Relaxed surfaces of Hf7Zn6 (I4/mmm)

Miller indices refer to the conventional cell with roughly a = 3.3 Å, c = 44.3 Å. A slab's termination, or an adsorbate's site, needn't be the most stable one. Unless it was free, the lattice is the bulk crystal's, which may come from another functional.

A (001) slab (Hf7Zn6), relaxed in RPBE with the first 7 atoms held:
13
Lattice="3.3201 0 0 0 3.3201 0 0 0 35.6004" pbc="T T F"
Zn 0 0 6.201
Hf 1.66 1.66 7.856
Zn 0 0 9.595
Hf 1.66 1.66 11.3
Zn 0 0 12.982
Hf 1.66 1.66 14.659
Zn 0 0 16.335
Hf 1.66 1.66 18.015
Zn 0 0 19.691
Hf 1.66 1.66 21.39
Zn 0 0 23.06
Hf 1.66 1.66 24.804
Hf 0 0 26.732

A (001) slab with H added as an adsorbate (HHf28Zn24), relaxed in RPBE with the first 28 atoms held:
53
Lattice="6.6402 0 0 0 6.6402 0 0 0 35.6004" pbc="T T F"
Zn 0 0 6.201
Zn 3.32 0 6.201
Zn 0 3.32 6.201
Zn 3.32 3.32 6.201
Hf 1.66 1.66 7.856
Hf 4.98 1.66 7.856
Hf 1.66 4.98 7.856
Hf 4.98 4.98 7.856
Zn 0 0 9.595
Zn 3.32 0 9.595
Zn 0 3.32 9.595
Zn 3.32 3.32 9.595
Hf 1.66 1.66 11.3
Hf 4.98 1.66 11.3
Hf 1.66 4.98 11.3
Hf 4.98 4.98 11.3
Zn 0 0 12.982
Zn 3.32 0 12.982
Zn 0 3.32 12.982
Zn 3.32 3.32 12.982
Hf 1.66 1.66 14.659
Hf 4.98 1.66 14.659
Hf 1.66 4.98 14.659
Hf 4.98 4.98 14.659
Zn 0 0 16.335
Zn 3.32 0 16.335
Zn 0 3.32 16.335
Zn 3.32 3.32 16.335
Hf 1.66 1.658 18.014
Hf 4.98 1.658 18.015
Hf 1.66 4.982 18.014
Hf 4.98 4.983 18.015
Zn 0.011 0 19.696
Zn 3.309 0 19.696
Zn 0.01 3.32 19.682
Zn 3.31 3.32 19.682
Hf 1.66 1.671 21.406
Hf 4.98 1.668 21.37
Hf 1.66 4.969 21.406
Hf 4.98 4.972 21.37
Zn 3.35 0 23.031
Zn 6.611 0 23.031
Zn 3.365 3.32 23.083
Zn 6.596 3.32 23.083
Hf 4.98 1.637 24.85
Hf 1.66 1.651 24.773
Hf 1.66 4.99 24.773
Hf 4.98 5.003 24.85
Hf 0.024 3.32 26.709
Hf 3.296 3.32 26.709
Hf 0.109 0 26.826
Hf 3.211 0 26.826
H 1.66 0 28.21

A (001) slab with H added as an adsorbate (HHf28Zn24), relaxed in RPBE with the first 28 atoms held:
53
Lattice="6.6402 0 0 0 6.6402 0 0 0 35.6004" pbc="T T F"
Zn 0 0 6.201
Zn 3.32 0 6.201
Zn 0 3.32 6.201
Zn 3.32 3.32 6.201
Hf 1.66 1.66 7.856
Hf 4.98 1.66 7.856
Hf 1.66 4.98 7.856
Hf 4.98 4.98 7.856
Zn 0 0 9.595
Zn 3.32 0 9.595
Zn 0 3.32 9.595
Zn 3.32 3.32 9.595
Hf 1.66 1.66 11.3
Hf 4.98 1.66 11.3
Hf 1.66 4.98 11.3
Hf 4.98 4.98 11.3
Zn 0 0 12.982
Zn 3.32 0 12.982
Zn 0 3.32 12.982
Zn 3.32 3.32 12.982
Hf 1.66 1.66 14.659
Hf 4.98 1.66 14.659
Hf 1.66 4.98 14.659
Hf 4.98 4.98 14.659
Zn 0 0 16.335
Zn 3.32 0 16.335
Zn 0 3.32 16.335
Zn 3.32 3.32 16.335
Hf 1.66 1.66 18.017
Hf 4.98 1.66 18.013
Hf 1.66 4.98 18.013
Hf 4.98 4.98 18.012
Zn 3.327 3.327 19.691
Zn 6.633 3.327 19.691
Zn 3.327 6.633 19.691
Zn 6.633 6.633 19.691
Hf 1.66 1.66 21.37
Hf 4.98 1.66 21.39
Hf 1.66 4.98 21.39
Hf 4.98 4.98 21.405
Zn 0.019 0.019 23.065
Zn 3.302 0.019 23.065
Zn 0.019 3.302 23.065
Zn 3.302 3.302 23.065
Hf 1.66 1.66 24.834
Hf 4.98 1.66 24.809
Hf 1.66 4.98 24.809
Hf 4.98 4.98 24.786
Hf 3.342 3.342 26.747
Hf 6.618 3.342 26.747
Hf 3.342 6.618 26.747
Hf 6.618 6.618 26.747
H 1.66 1.66 26.973
